Relaxed structures from a DFT study of the aqueous cleavage of the Si-N bond of Si(NHSiH3)2(NH2)-NH2 (a cluster model of silicon nitride) by water (helped by H2PO4⁻); 3 further explicit waters

They can include metastable forms and fragments. Learned potentials proposed many of the starting structures.

The reactants' complex (22 H, 4 N, 8 O, 1 P and 3 Si atoms, charge -1, singlet), relaxed in B3LYP-D4 in a continuum of water:
38
pbc="F F F"
N 2.184 0.076 -1.56
Si 1.467 -0.114 -0.012
N 0.155 -1.192 0.021
Si 0.15 -2.917 0.233
N 2.583 -0.443 1.232
Si 2.368 -0.966 2.875
N 0.746 1.539 0.279
O 0.222 1.406 -3.254
O -2.327 -0.503 -1.232
P -2.69 0.948 -0.922
O -1.524 1.899 -1.218
O -3.912 1.375 -1.932
O -3.289 1.139 0.46
O -1.783 -0.161 2.279
O -1.248 -0.982 -3.676
O -0.062 1.806 3.013
H 2.385 -0.783 -2.074
H 2.985 0.705 -1.644
H -0.701 -0.874 -0.484
H 0.107 -3.636 -1.067
H 1.377 -3.317 0.958
H -1.044 -3.318 1.017
H 3.556 -0.27 0.967
H 3.167 -2.189 3.141
H 0.933 -1.256 3.08
H 2.803 0.076 3.84
H 1.399 2.29 0.024
H -0.138 1.702 -0.29
H 0.939 0.969 -2.738
H -0.456 1.619 -2.562
H 0.494 1.696 1.281
H -3.659 1.3 -2.867
H -2.378 0.31 1.63
H -1.138 -0.617 1.707
H -0.674 -0.188 -3.718
H -1.685 -0.868 -2.793
H -0.755 1.112 2.852
H -0.557 2.627 3.155

The products' complex (22 H, 4 N, 8 O, 1 P and 3 Si atoms, charge -1, singlet), relaxed in B3LYP-D4 in a continuum of water:
38
pbc="F F F"
N -0.13 -2.442 -2.165
Si 0.017 -1.436 -0.346
N 0.139 -3.006 0.399
Si 0.073 -3.372 2.084
N -1.549 -0.719 -0.723
Si -2.727 -0.223 0.453
N -0.438 1.803 -2.057
O 0.093 -0.564 1.162
O 1.912 1.823 -0.661
P 1.605 2.632 0.613
O 1.378 4.113 0.332
O 0.152 2.113 1.132
O 2.626 2.359 1.714
O 2.559 -0.218 2.393
O -0.887 4.479 -1.074
O 1.38 -0.775 -1.053
H -0.913 -3.099 -2.229
H 0.723 -2.976 -2.355
H 0.169 -3.832 -0.196
H 0.125 -4.855 2.203
H -1.171 -2.913 2.755
H 1.213 -2.823 2.862
H -2.001 -1.055 -1.573
H -4.029 -0.135 -0.263
H -2.443 1.11 1.033
H -2.894 -1.18 1.576
H -0.415 1.704 -3.075
H 0.539 1.795 -1.65
H -0.964 1.01 -1.638
H 0.974 -0.566 1.603
H 1.635 0.137 -0.759
H -0.227 -1.782 -2.941
H 2.648 0.748 2.141
H 3.27 -0.67 1.915
H -0.055 4.385 -0.526
H -0.86 2.716 -1.794
H -1.598 4.6 -0.427
H 0.073 1.118 1.138

An intermediate (22 H, 4 N, 8 O, 1 P and 3 Si atoms, charge -1, singlet), relaxed in B3LYP-D4 in a continuum of water:
38
pbc="F F F"
N 0.208 -1.36 -1.607
Si -0.08 -1.063 0.32
N -0.076 -2.765 0.644
Si 0.111 -4.18 -0.339
N -1.564 -0.19 -0.014
Si -3.174 -0.694 0.367
N -0.309 -0.746 2.287
O 1.287 -0.129 0.405
O -0.088 3.379 -1.441
P 0.577 2.182 -2.328
O 1.052 2.865 -3.592
O -0.504 1.12 -2.542
O 1.736 1.602 -1.484
O 1.536 2.079 2.078
O 2.999 3.347 0.08
O -1.003 2.521 0.972
H -0.46 -2.002 -2.045
H 0.054 -0.44 -2.09
H -0.195 -3.02 1.623
H -0.034 -5.358 0.548
H 1.436 -4.234 -1.01
H -0.915 -4.247 -1.414
H -1.504 0.295 -0.922
H -3.674 -1.8 -0.497
H -4.101 0.455 0.212
H -3.208 -1.172 1.771
H -0.433 0.251 2.484
H -1.111 -1.223 2.711
H 1.475 0.495 -0.371
H 3.94 3.118 0.086
H 0.518 -1.042 2.815
H 1.149 -1.682 -1.854
H 1.519 1.214 1.608
H 2.104 2.629 1.49
H -0.438 3.068 -0.563
H 2.575 2.705 -0.562
H -1.261 1.602 0.732
H -0.142 2.42 1.441

An intermediate (22 H, 4 N, 8 O, 1 P and 3 Si atoms, charge -1, singlet), relaxed in B3LYP-D4 in a continuum of water:
38
pbc="F F F"
N 0.185 -2.205 -1.265
Si -0.325 -0.881 0.123
N -0.844 -2.175 1.158
Si -1.48 -2.276 2.763
N -1.375 -0.106 -1.019
Si -2.702 0.995 -0.92
N -0.711 0.448 1.515
O -0.069 3.206 0.702
O 1.601 1.836 -0.79
P 2.372 0.657 -0.175
O 3.046 1.028 1.142
O 3.31 0.004 -1.183
O 1.283 -0.471 0.213
O 1.78 -0.79 -3.278
O 0.528 1.734 -3.215
O 1.602 0.464 3.315
H 0.667 -1.742 -2.06
H 0.857 -2.883 -0.893
H -0.759 -3.104 0.747
H -1.882 -3.683 2.998
H -2.664 -1.393 2.944
H -0.495 -1.879 3.804
H -1.248 -0.428 -1.978
H -3.333 0.917 0.421
H -3.702 0.63 -1.956
H -2.322 2.416 -1.149
H -1.648 0.434 1.926
H -0.024 0.352 2.287
H 0.592 2.738 0.109
H -0.73 3.577 0.099
H -0.565 1.418 1.183
H -0.598 -2.743 -1.648
H 2.41 -0.54 -2.548
H 1.283 0.045 -3.424
H 1.009 2.382 -3.75
H 0.936 1.796 -2.301
H 2.173 0.656 2.515
H 1.844 -0.433 3.587

An intermediate (22 H, 4 N, 8 O, 1 P and 3 Si atoms, charge -1, singlet), relaxed in B3LYP-D4 in a continuum of water:
38
pbc="F F F"
N 0.701 -1.762 0.754
Si -0.195 -0.271 0.93
N -1.421 0.074 -0.296
Si -2.733 1.174 -0.053
N -0.146 0.783 2.306
Si 0.779 2.237 2.418
N -1.612 -1.394 1.917
O 0.529 -2.417 -1.98
O 1.097 0.67 0.158
P 1.66 0.954 -1.281
O 1.892 2.435 -1.443
O 3.123 0.288 -1.297
O 0.783 0.288 -2.32
O -2.314 -2.406 -1.443
O 3.268 -2.326 -1.893
O -0.273 4.044 -1.515
H 0.483 -2.566 1.339
H 1.712 -1.658 0.696
H -0.956 0.245 -1.197
H -3.55 0.719 1.101
H -2.32 2.577 0.23
H -3.581 1.194 -1.271
H -0.723 0.577 3.118
H 0.426 2.847 3.732
H 0.457 3.238 1.372
H 2.251 2.034 2.42
H -2.453 -0.865 2.164
H -1.927 -2.174 1.333
H 0.558 -1.466 -2.257
H 0.525 -2.322 -0.988
H -1.259 -1.799 2.789
H 3.153 -0.695 -1.476
H -1.428 -2.622 -1.793
H -2.139 -1.55 -0.983
H 2.301 -2.52 -1.975
H 3.571 -2.865 -1.146
H 0.516 3.441 -1.475
H -0.755 3.859 -0.696

An intermediate (22 H, 4 N, 8 O, 1 P and 3 Si atoms, charge -1, singlet), relaxed in B3LYP-D4 in a continuum of water:
38
pbc="F F F"
N 0.813 1.302 -0.841
Si 0.921 -0.392 0.185
N 2.005 -1.157 -0.999
Si 1.513 -1.954 -2.43
N 2.206 0.282 1.238
Si 2.168 0.873 2.841
N 0.752 -2.005 1.306
O -0.344 0.366 1.455
O -2.712 -1.434 -1.734
P -1.892 -1.581 -0.457
O -2.48 -0.735 0.712
O -1.661 -3.023 -0.028
O -0.471 -0.911 -0.757
O -3.215 1.753 -0.117
O -2.663 1.013 -2.759
O -1.04 2.892 0.966
H 0.348 2.078 -0.356
H 1.756 1.621 -1.071
H 3.007 -1.129 -0.824
H 0.764 -1.096 -3.391
H 0.692 -3.179 -2.227
H 2.753 -2.395 -3.138
H 3.129 0.309 0.809
H 1.417 2.149 3.024
H 3.569 1.132 3.274
H 1.571 -0.092 3.809
H 1.645 -2.503 1.302
H 0.027 -2.647 0.943
H -1.277 -0.058 1.283
H -0.512 1.347 1.384
H 0.523 -1.812 2.284
H 0.315 1.163 -1.723
H -3.02 0.838 0.222
H -3.044 1.662 -1.083
H -1.74 1.2 -2.986
H -2.656 0.07 -2.411
H -1.908 2.59 0.574
H -1.263 3.458 1.72

An intermediate (22 H, 4 N, 8 O, 1 P and 3 Si atoms, charge -1, singlet), relaxed in B3LYP-D4 in a continuum of water:
38
pbc="F F F"
N 0.669 1.245 -0.891
Si 0.893 -0.41 0.197
N 1.94 -1.158 -1.068
Si 1.407 -2.048 -2.421
N 2.274 0.277 1.127
Si 2.277 0.855 2.732
N 0.925 -2.121 1.26
O -0.21 0.268 1.388
O -2.66 -1.088 -1.983
P -1.986 -1.548 -0.591
O -2.618 -0.763 0.554
O -2.145 -3.04 -0.52
O -0.494 -1.119 -0.745
O -3.178 1.868 0.181
O -2.129 1.535 -2.272
O -0.915 2.826 1.476
H 0.708 2.087 -0.315
H 1.422 1.314 -1.578
H 2.947 -1.048 -0.978
H 0.694 -3.324 -2.124
H 2.627 -2.445 -3.193
H 0.548 -1.303 -3.386
H 3.198 0.177 0.715
H 1.566 2.147 2.95
H 3.696 1.089 3.136
H 1.705 -0.094 3.732
H 1.89 -2.437 1.379
H 0.416 -2.879 0.799
H -1.127 -0.063 1.277
H -0.571 1.886 1.511
H 0.525 -2.013 2.195
H -0.216 1.277 -1.411
H -3.026 0.9 0.347
H -2.563 1.803 -1.416
H -2.5 -0.125 -2.181
H -2.566 2.046 -2.968
H -2.456 2.308 0.687
H -0.968 3.115 2.398
